Computed properties of Ba2LiO2F (R-3m)

This crystal was modelled from Ba2CuO2F (R-3m; itself a constructed crystal) by replacing Cu by Li.

HSE06: hybrid DFT (our DFT code), gave the structure
r2SCAN: meta-GGA DFT (our DFT code), relaxed for itself
SevenNet-0: machine-learned potential, relaxed for itself
r2SCAN+rVV10: meta-GGA DFT (our DFT code), relaxed for itself

Computing times, on virtual CPUs of a shared AMD EPYC server
Method | k-points | One run
HSE06 (our DFT code) | 7×7×7 | 31 s on 4 CPUs
HSE06 (VASP) | 4×4×4 | not given
r2SCAN (our DFT code) | 7×7×7 | 38 s on 1 CPU
r2SCAN+rVV10 (our DFT code) | 7×7×7 | 18 s on 1 CPU
TASK (VASP) | 7×7×7 | not given
DD-r2SCANH (our DFT code) | 4×4×4 | 57 s on 1 CPU
HSE06+BSE (VASP) | 7×7×7 | not given
SevenNet-0 | n/a | under 1 s on 1 CPU
One run is the wall time to compute the 6-atom cell from scratch, at fixed geometry with those k-points, plus any analysis of its bands, orbitals and charges, which differs between methods. One run of DD-r2SCANH (our DFT code) leaves out the run for its permittivity. Semilocal runs correct the energies, forces and stresses of HSE06 (VASP) for a coarse k-mesh, and a single run's time leaves them out. The time of a method with +BSE in its name includes its semilocal bands and screening, but not the run whose gap it borrows.

data_Ba2LiO2F
_symmetry_space_group_name_H-M 'R-3m'
_symmetry_Int_Tables_number 166
_cell_length_a 4.062
_cell_length_b 4.062
_cell_length_c 27.126
_cell_angle_alpha 90
_cell_angle_beta 90
_cell_angle_gamma 120
loop_
_atom_site_label
_atom_site_fract_x
_atom_site_fract_y
_atom_site_fract_z
O1 0 0 0.0652
F1 0 0 0.5
Li1 0 0 0
Ba1 0 0 0.2335

Ba has 3 F at 2.96 and 3 O at 2.53 Å.

Property | HSE06 | r2SCAN | SevenNet-0 | r2SCAN+rVV10
Band gap (eV) | 4.16 | 3.21 | n/a | 3.12
Formation energy (eV/atom) | −2.681 | −2.814 | −2.599 | −2.843
Volume per atom (Å³) | 21.53 | 21.47 | 22.78 | 21.13
Bulk modulus (GPa) | n/a | n/a | 46 | n/a
Harmonic-mean electron mass (m_e) | n/a | 0.570 | n/a | 0.573
Harmonic-mean hole mass (m_e) | n/a | 2.29 | n/a | 2.23
Shear modulus (GPa) | n/a | n/a | 12 | n/a

In HSE06 the gap is indirect; the valence edge is mainly O p; the conduction edge is mainly Ba s, O p and O s. The hybrid DD-r2SCANH in our DFT code disagrees on the band gap, giving 5.76 eV. Excitons were added by the Bethe-Salpeter equation (HSE06+BSE, in VASP), on r2SCAN bands moved rigidly to the gap of HSE06. In tests, such excitons' binding energies lay 10 to 90% above those of published calculations. The ions are held still. In a polar crystal their screening weakens the real binding, at times severalfold if it is well under 1 eV. The equation's k-mesh and limited bands can put its refractive index 5% off, or 10% near the absorption edge. HSE06's gap is often 1 to 3 eV too narrow in a wide-gap crystal, and about 1 eV in a thin film, which puts the excitons too low by as much, and an index up to 15% too high. In HSE06+BSE, the lowest direct exciton's binding energy is 1.21 eV, the lowest bright exciton's energy is 3.83 eV and the mean refractive index at 589 nm is 1.84. The binding energy counts from the smallest direct gap, and that exciton is dark or weak.

At 0 K, PBEsol in our DFT code finds no imaginary vibration at the zone centre.